Relaxed point defects in V8C7 (P4332)

Each is one defect in a periodic cell, named by the atoms that it adds and removes. Nearby atoms may have rearranged, and its site needn't be the most stable one. Unless it was free, the lattice is the bulk crystal's, which may come from another functional.

One interstitial F atom (C56FV64), relaxed in r2SCAN with the lattice free:
121
Lattice="0.0018 8.3114 -8.3114 -8.3114 8.3114 0.0018 16.6209 -16.6209 16.6209" pbc="T T T"
V -3.279 11.37 -7.304
V -0.997 9.182 -7.219
V -7.295 13.338 -5.253
V -3.078 9.376 -5.216
V -5.16 11.462 -5.156
V -1.201 7.244 -5.148
V -5.244 9.326 -3.273
C 1.043 5.227 -3.159
V 2.955 5.206 -3.182
V -1.019 9.321 -3.157
V -0.869 5.247 -3.148
C -1.039 7.264 -3.129
V -3.138 7.437 -3.069
C -3.151 9.349 -3.084
V -3.166 11.261 -3.097
V -7.241 11.399 -3.093
C -5.184 11.425 -3.112
V -1.048 3.174 -1.21
V 3.143 3.268 -1.097
V -5.139 7.119 -1.067
V -1.079 7.236 -1.075
C -3.123 7.273 -1.051
V 0.89 1.09 -1.022
V 5.35 1.061 -0.993
C 1.044 3.106 -1.038
C 5.194 3.112 -1.045
V 1.007 5.15 -1.014
C -1.039 5.19 -1.044
V -3.055 5.181 -0.879
V -7.217 7.295 0.869
C 1.045 1.038 1.029
C 5.196 1.045 1.024
V 1.208 3.091 0.98
C 3.12 3.078 0.995
V 5.032 3.063 1.008
C -3.078 5.16 1.034
C 1.035 5.19 1.04
C -5.199 7.28 1.032
V -3.142 7.299 1.006
C 7.309 -1.04 1.068
V 7.288 0.873 1.091
V -5.223 5.237 1.07
V 3.092 5.21 1.069
V -0.982 5.36 1.06
V 3.097 0.985 1.185
V -3.088 5.139 2.945
V 3.285 -1.099 3.123
C 5.197 -1.076 3.144
C -1.031 1.038 3.106
C 3.084 1 3.087
V 5.233 1.069 3.067
V 0.982 1.205 3.073
C -3.108 3.122 3.115
C 1.004 3.117 3.072
V 3.147 3.151 3.127
V 1.015 5.028 3.059
C -5.192 5.197 3.116
C -1.036 5.193 3.112
V 7.109 -1.066 3.165
V -1.089 3.142 3.277
V 3.057 1.005 4.951
V 11.264 -3.079 5.129
C 7.236 -5.158 5.186
V 7.441 -3.065 5.162
C 9.351 -3.078 5.15
C 3.119 -1.045 5.183
C 7.278 -1.046 5.182
V 5.171 -0.873 5.245
C 1.044 1.03 5.188
C 5.155 1.038 5.231
V 5.141 2.95 5.215
V 1.076 3.081 5.224
C 3.127 3.117 5.192
V 1.067 -0.984 5.355
V 7.237 -5.136 7.099
V 11.464 -4.957 7.203
C 3.154 -3.142 7.229
V 3.181 -1.278 7.234
V 7.259 -1.075 7.239
C 7.25 -7.238 7.303
V 9.114 -7.211 7.299
V 13.747 -7.24 7.327
C 9.352 -5.198 7.273
C 7.269 -3.123 7.266
V 9.317 -3.133 7.294
C 1.083 -0.998 7.267
C 5.194 -1.04 7.259
F 3.119 1.038 7.267
V 5.255 -3.155 7.433
V 1.097 -1.013 9.179
C 9.347 -7.273 9.349
C 13.509 -7.265 9.34
V 9.518 -5.221 9.288
C 11.43 -5.237 9.301
C 5.234 -3.156 9.346
C 3.111 -1.036 9.346
V 5.161 -1.004 9.31
C 15.625 -9.352 9.38
C 9.346 -3.113 9.35
V 7.327 -2.951 9.371
V 11.397 -7.335 9.582
V 5.223 -3.17 11.257
C 11.429 -11.423 11.427
C 7.277 -7.273 11.418
C 11.392 -7.308 11.445
V 9.293 -7.107 11.409
C 5.202 -5.188 11.419
C 9.316 -5.195 11.388
C 7.274 -3.116 11.422
V 11.597 -9.409 11.459
C 13.509 -9.388 11.46
V 7.219 -5.169 11.589
C 15.552 -13.47 13.499
C 11.429 -9.347 13.503
V 7.317 -7.303 13.464
C 9.361 -7.28 13.502
V 9.376 -9.297 13.665
C 11.467 -11.404 15.542
C 15.609 -15.546 15.612
C 13.512 -13.501 15.577
C 9.389 -9.313 15.577
